Relaxed structures: I4/mcm W5Si3(101) on P63/mmc Ru(0001)

1 cell of W5Si3(101) on 8 of Ru(0001), with [11-1] along [5-4-10]; the film is strained by +0.1% and −2.6% in the plane and +1.2% along its normal. The learned potential PET-MAD placed the film on the substrate, for up to three pairs of terminations. DFT then relaxed up to 6 Å on each side of the interface, with the rest of the substrate held and the rest of the film rigid, and the same atoms of each slab alone.

The interface (48 Ru, 18 Si and 30 W atoms), relaxed in r2SCAN+rVV10:
96
Lattice="-1.3496 7.0126 0 -6.7479 -2.3375 0 0 0 38.4" pbc="T T F"
Ru -6.747 -0.78 7.096
Ru -4.048 -0.78 7.096
Ru -5.397 1.557 7.096
Ru -2.698 1.557 7.096
Ru -6.747 3.895 7.096
Ru -4.048 3.895 7.096
Ru -1.349 3.895 7.096
Ru -2.698 6.232 7.096
Ru -5.398 -1.558 9.148
Ru -6.748 0.779 9.148
Ru -4.049 0.779 9.148
Ru -1.349 0.779 9.148
Ru -5.398 3.117 9.148
Ru -2.699 3.117 9.148
Ru -4.049 5.455 9.148
Ru -1.349 5.455 9.148
Ru -6.749 -0.78 11.3
Ru -4.049 -0.78 11.3
Ru -5.399 1.557 11.3
Ru -2.7 1.557 11.3
Ru -6.749 3.895 11.3
Ru -4.049 3.895 11.3
Ru -1.35 3.895 11.3
Ru -2.7 6.232 11.3
Ru -5.407 -1.565 13.426
Ru -6.748 0.784 13.416
Ru -4.056 0.785 13.434
Ru -1.357 0.778 13.412
Ru -5.406 3.114 13.43
Ru -2.708 3.117 13.429
Ru -4.056 5.449 13.418
Ru -1.347 5.46 13.441
Ru -6.765 -0.777 15.512
Ru -4.057 -0.793 15.518
Ru -2.697 1.548 15.539
Ru -1.335 3.886 15.516
Ru -2.715 6.251 15.539
Ru -5.411 1.568 15.589
Ru -6.725 3.907 15.579
Ru -4.054 3.878 15.574
Ru -6.786 0.767 17.638
Ru -4.08 5.458 17.614
Ru -1.348 5.46 17.615
Ru -5.399 -1.522 17.651
Ru -4.064 0.732 17.657
Ru -1.353 0.824 17.675
Ru -5.4 3.114 17.718
Ru -2.67 3.141 17.658
Si -5.43 1.112 19.641
Si -6.966 4.109 19.643
Si -3.704 4.06 19.693
W -2.718 6.361 19.74
W -2.944 1.631 19.811
W -1.167 4.043 19.933
W -3.991 -1 20.041
W -6.873 -0.758 20.644
W -5.328 3.103 21.398
Si -2.06 0.437 21.952
W -2.538 2.924 22.02
Si -6.499 5.193 22.132
W -1.52 5.79 22.137
W -4.541 0.663 22.276
Si -6.887 1.394 22.428
W -4.075 5.213 22.885
W -7.011 -0.845 23.623
Si -4.274 2.889 23.932
Si -4.589 -0.845 24.346
W -6.544 3.69 24.298
W -1.898 3.829 24.316
W -2.78 0.981 24.466
Si -2.275 6.343 24.729
W -5.812 1.261 25.129
W -4.191 5.044 25.808
Si -0.98 2.299 26.208
W -5.879 -1.653 26.455
Si -4.044 0.144 26.554
W -1.335 4.811 26.585
W -3.412 2.631 26.685
Si -5.728 3.419 26.966
W -1.62 0.127 27.351
W -5.903 1.114 27.987
Si -3.146 4.832 28.402
W -4.106 -1.396 28.598
Si -3.474 1.142 28.733
W -7.515 3.427 28.838
W -1.657 2.892 28.936
Si -6.574 -1.083 29.01
W -4.69 3.201 29.593
W -1.798 -0.006 30.211
W -4.789 0.241 30.617
Si -6.528 2.049 30.902
W -2.274 4.454 30.918
W -7.099 4.607 31.031
Si -4.677 5.237 31.241
Si -3.082 2.049 31.271
W -0.565 2.017 31.395

The strained slab of I4/mcm W5Si3(101) alone (18 Si and 30 W atoms), relaxed in r2SCAN+rVV10:
48
Lattice="-1.3496 7.0126 0 -6.7479 -2.3375 0 0 0 25.6" pbc="T T F"
W -1.344 -0.456 6.863
Si -3.586 4.176 6.906
Si -5.379 1.125 6.997
Si -6.949 4.26 6.977
W -2.944 1.734 7.127
W -1.093 4.208 7.332
W -3.883 -0.951 7.553
W -6.873 -0.698 7.983
W -5.264 3.2 8.708
Si -2.093 0.405 9.142
W -2.523 2.951 9.306
W -1.59 5.81 9.389
Si -6.521 5.208 9.485
W -4.53 0.71 9.619
Si -6.859 1.49 9.772
W -4.055 5.232 10.272
W -7.022 -0.798 10.917
Si -4.263 2.906 11.254
W -6.549 3.713 11.605
W -1.894 3.853 11.633
Si -4.59 -0.809 11.672
W -2.743 1.013 11.802
Si -2.265 6.369 12.047
W -5.802 1.287 12.448
W -4.181 5.07 13.127
Si -0.971 2.326 13.527
W -5.87 -1.627 13.774
Si -4.034 0.17 13.873
W -1.325 4.837 13.904
W -3.402 2.657 14.004
Si -5.718 3.446 14.285
W -1.61 0.153 14.67
W -5.893 1.14 15.305
Si -3.136 4.859 15.721
W -4.096 -1.37 15.917
Si -3.465 1.169 16.052
W -7.505 3.454 16.157
Si -6.564 -1.057 16.329
W -1.647 2.918 16.255
W -4.68 3.228 16.912
W -1.789 0.02 17.53
W -4.779 0.268 17.936
Si -6.519 2.075 18.221
W -2.264 4.481 18.237
W -7.089 4.633 18.35
Si -3.072 2.075 18.59
Si -4.667 5.263 18.56
W -0.556 2.043 18.714

The interface (48 Ru, 18 Si and 30 W atoms), relaxed in r2SCAN+rVV10:
96
Lattice="-1.3496 7.0126 0 -6.7479 -2.3375 0 0 0 38.4" pbc="T T F"
Ru -6.747 -0.78 6.856
Ru -4.048 -0.78 6.856
Ru -5.397 1.557 6.856
Ru -2.698 1.557 6.856
Ru -6.747 3.895 6.856
Ru -4.048 3.895 6.856
Ru -1.349 3.895 6.856
Ru -2.698 6.232 6.856
Ru -5.398 -1.558 8.908
Ru -6.748 0.779 8.908
Ru -4.049 0.779 8.908
Ru -1.349 0.779 8.908
Ru -5.398 3.117 8.908
Ru -2.699 3.117 8.908
Ru -4.049 5.455 8.908
Ru -1.349 5.455 8.908
Ru -6.749 -0.78 11.059
Ru -4.049 -0.78 11.059
Ru -5.399 1.557 11.059
Ru -2.7 1.557 11.059
Ru -6.749 3.895 11.059
Ru -4.049 3.895 11.059
Ru -1.35 3.895 11.059
Ru -2.7 6.232 11.059
Ru -5.404 -1.563 13.171
Ru -6.753 0.787 13.198
Ru -4.057 0.781 13.178
Ru -1.358 0.777 13.195
Ru -5.408 3.125 13.188
Ru -2.697 3.115 13.168
Ru -4.051 5.464 13.185
Ru -1.35 5.455 13.189
Ru -6.739 -0.816 15.287
Ru -4.066 -0.76 15.279
Ru -2.722 1.541 15.288
Ru -5.387 1.572 15.306
Ru -6.782 3.888 15.333
Ru -4.021 3.898 15.27
Ru -1.363 3.929 15.323
Ru -2.662 6.238 15.328
Ru -6.75 0.733 17.345
Ru -4.075 5.486 17.329
Ru -5.358 -1.534 17.39
Ru -1.372 0.823 17.421
Ru -2.706 3.078 17.354
Ru -5.375 3.186 17.379
Ru -4.013 0.765 17.473
Ru -1.334 5.485 18.012
Si -1.885 -0.488 19.364
W -5.631 1.689 19.409
Si -1.335 3.379 19.358
W -3.7 4.102 19.571
Si -6.159 4.306 19.56
W -6.65 -1.044 19.672
W -2.923 1.574 20.235
W -1.256 5.462 20.95
Si -4.816 0.278 21.29
W -5.23 2.836 21.64
W -4.307 5.721 21.638
Si -1.166 0.48 21.687
W -7.242 0.634 21.857
Si -2.812 3.747 22.085
W -5.463 -1.836 22.456
W -2.993 1.45 23.184
Si -6.997 2.844 23.535
W -2.543 5.965 23.816
Si -0.569 1.434 23.917
W -4.645 3.779 23.893
W -5.483 0.907 24.015
Si -3.644 -0.72 24.29
W -1.783 3.534 24.686
W -6.91 4.98 25.365
Si -3.699 2.235 25.765
W -1.851 0.62 26.011
Si -6.765 0.069 26.134
W -4.066 4.745 26.133
W -6.135 2.55 26.256
Si -1.717 5.678 26.482
W -4.344 0.066 26.889
W -1.881 3.381 27.552
Si -5.872 4.776 27.961
W -6.84 -1.459 28.179
Si -6.197 1.046 28.32
W -3.482 5.722 28.385
W -4.402 2.836 28.498
Si -2.535 1.214 28.634
W -7.443 3.117 29.089
W -4.445 -0.132 29.733
W -0.825 2.595 30.244
Si -2.716 4.244 30.369
W -5.194 4.36 30.53
W -1.551 -0.2 30.628
Si -5.637 1.838 30.786
W -3.184 1.872 31.035
Si -6.032 -1.504 31.154
W -7.57 3.074 31.581

The strained slab of I4/mcm W5Si3(101) alone (18 Si and 30 W atoms), relaxed in r2SCAN+rVV10:
48
Lattice="-1.3496 7.0126 0 -6.7479 -2.3375 0 0 0 25.6" pbc="T T F"
Si -1.362 3.498 6.594
Si -1.838 -0.461 6.812
W -5.71 1.743 6.906
W -3.718 4.087 7.068
Si -6.179 4.501 7.15
W -6.724 -0.87 7.289
W -2.828 1.712 7.776
W -1.286 5.475 8.372
Si -4.781 0.353 8.67
W -5.258 2.866 9.065
W -4.35 5.731 9.081
Si -1.196 0.458 9.168
W -7.25 0.66 9.304
Si -2.822 3.791 9.536
W -5.474 -1.787 9.861
W -2.993 1.498 10.639
Si -6.995 2.883 10.993
W -4.648 3.799 11.348
W -2.536 5.98 11.266
Si -0.568 1.462 11.366
W -5.486 0.928 11.455
Si -3.643 -0.693 11.732
W -1.789 3.553 12.134
W -6.915 4.998 12.813
Si -3.705 2.253 13.213
W -1.856 0.638 13.46
Si -6.77 0.087 13.582
W -4.071 4.763 13.581
W -6.141 2.568 13.705
Si -1.723 5.697 13.931
W -4.349 0.084 14.337
W -1.886 3.399 15
Si -5.878 4.794 15.409
W -6.846 -1.44 15.627
Si -6.202 1.064 15.768
W -3.487 5.741 15.833
W -4.407 2.854 15.946
Si -2.541 1.232 16.082
W -7.449 3.135 16.537
W -4.45 -0.113 17.182
W -0.83 2.613 17.692
Si -2.722 4.262 17.817
W -5.199 4.378 17.979
W -1.557 -0.182 18.077
Si -5.642 1.857 18.234
W -3.19 1.89 18.484
Si -6.037 -1.486 18.603
W -7.575 3.092 19.029

The interface (48 Ru, 18 Si and 30 W atoms), relaxed in r2SCAN+rVV10:
96
Lattice="-1.3496 7.0126 0 -6.7479 -2.3375 0 0 0 38.4" pbc="T T F"
Ru -6.747 -0.78 6.887
Ru -4.048 -0.78 6.887
Ru -5.397 1.557 6.887
Ru -2.698 1.557 6.887
Ru -6.747 3.895 6.887
Ru -4.048 3.895 6.887
Ru -1.349 3.895 6.887
Ru -2.698 6.232 6.887
Ru -5.398 -1.558 8.939
Ru -6.748 0.779 8.939
Ru -4.049 0.779 8.939
Ru -1.349 0.779 8.939
Ru -5.398 3.117 8.939
Ru -2.699 3.117 8.939
Ru -4.049 5.455 8.939
Ru -1.349 5.455 8.939
Ru -6.749 -0.78 11.091
Ru -4.049 -0.78 11.091
Ru -5.399 1.557 11.091
Ru -2.7 1.557 11.091
Ru -6.749 3.895 11.091
Ru -4.049 3.895 11.091
Ru -1.35 3.895 11.091
Ru -2.7 6.232 11.091
Ru -5.412 -1.564 13.247
Ru -6.735 0.76 13.213
Ru -4.062 0.787 13.226
Ru -1.337 0.786 13.212
Ru -5.421 3.104 13.206
Ru -2.707 3.127 13.219
Ru -4.068 5.468 13.186
Ru -1.349 5.467 13.219
Ru -4.071 -0.781 15.344
Ru -2.689 1.55 15.306
Ru -4.121 3.912 15.252
Ru -1.275 3.911 15.28
Ru -2.72 6.233 15.299
Ru -6.706 -0.756 15.409
Ru -5.431 1.532 15.404
Ru -6.743 3.906 15.388
Ru -2.695 3.259 17.188
Ru -4.106 0.707 17.446
Ru -1.278 0.732 17.383
Ru -3.995 5.407 17.389
Ru -1.416 5.425 17.409
Ru -5.277 3.042 17.488
Ru -5.388 -1.592 17.935
Ru -6.784 0.753 18.007
W -2.606 2.126 19.227
Si -2.816 -0.346 19.395
W -6.865 3.251 19.549
W -0.455 0.765 19.929
W -5.016 0.761 20.03
Si -4.509 3.333 20.054
W -2.631 4.961 20.304
Si -0.744 3.339 20.533
W -5.701 5.352 20.962
W -2.725 2.097 21.808
Si -7.644 3.969 21.965
W -6.648 -0.566 22.314
W -5.752 2.393 22.274
Si -3.954 4.191 22.378
W -1.956 -0.353 22.535
Si -4.315 0.392 22.707
W -1.503 4.173 23.156
W -5.799 5.13 23.884
Si -1.674 1.852 24.246
W -4 2.651 24.504
W -6.084 0.448 24.591
Si -3.383 5.123 24.592
W -1.552 6.91 24.714
Si -6.45 2.958 24.961
W -3.239 0.213 25.362
W -1.617 3.996 26.041
Si -5.155 -1.086 26.441
W -4.656 4.31 26.704
W -5.52 1.429 26.799
Si -2.821 6.105 26.793
W -0.84 1.575 26.922
Si -3.152 2.35 27.166
W -7.149 3.745 27.588
W -3.331 0.043 28.249
Si -7.328 1.433 28.64
W -2.869 4.579 28.841
Si -0.899 0.105 28.989
W -4.899 2.377 29.02
W -5.825 -0.491 29.107
Si -5.355 4.883 29.385
W -2.135 2.14 29.873
W -7.305 3.534 30.378
Si -4.018 0.778 30.949
W -3.487 6.127 30.857
W -6.48 1.117 31.114
W -4.448 3.41 31.194
Si -0.305 0.978 31.349
Si -2.084 4.159 31.548

The strained slab of I4/mcm W5Si3(101) alone (18 Si and 30 W atoms), relaxed in r2SCAN+rVV10:
48
Lattice="-1.3496 7.0126 0 -6.7479 -2.3375 0 0 0 25.6" pbc="T T F"
W -2.718 2.014 6.537
Si -2.807 -0.39 7.027
W -6.926 3.243 7.168
Si -0.698 3.153 7.342
Si -4.513 3.385 7.311
W -0.543 0.617 7.522
W -4.999 0.828 7.673
W -2.542 4.852 7.886
W -5.719 5.289 8.448
W -2.644 2.095 9.044
Si -7.633 3.98 9.526
W -6.69 -0.492 9.721
W -5.753 2.387 9.715
Si -3.946 4.149 9.835
W -1.962 -0.378 9.991
Si -4.287 0.417 10.187
W -1.5 4.156 10.647
W -5.811 5.147 11.341
Si -1.69 1.838 11.655
W -4.004 2.64 11.936
W -6.089 0.454 12.045
Si -3.388 5.129 12.045
W -1.556 6.916 12.168
Si -6.455 2.964 12.414
W -3.244 0.219 12.815
W -1.622 4.002 13.494
Si -5.16 -1.08 13.894
W -4.661 4.316 14.157
Si -2.826 6.111 14.246
W -5.525 1.435 14.252
W -0.845 1.581 14.376
Si -3.157 2.356 14.619
W -7.154 3.751 15.041
W -3.336 0.049 15.703
Si -7.333 1.439 16.094
W -2.874 4.585 16.294
Si -0.903 0.111 16.443
W -4.904 2.383 16.473
W -5.83 -0.485 16.56
Si -5.359 4.889 16.838
W -2.14 2.146 17.327
W -7.31 3.539 17.831
W -3.492 6.133 18.31
Si -4.023 0.784 18.402
W -6.485 1.123 18.567
W -4.453 3.416 18.648
Si -0.31 0.984 18.803
Si -2.088 4.165 19.001
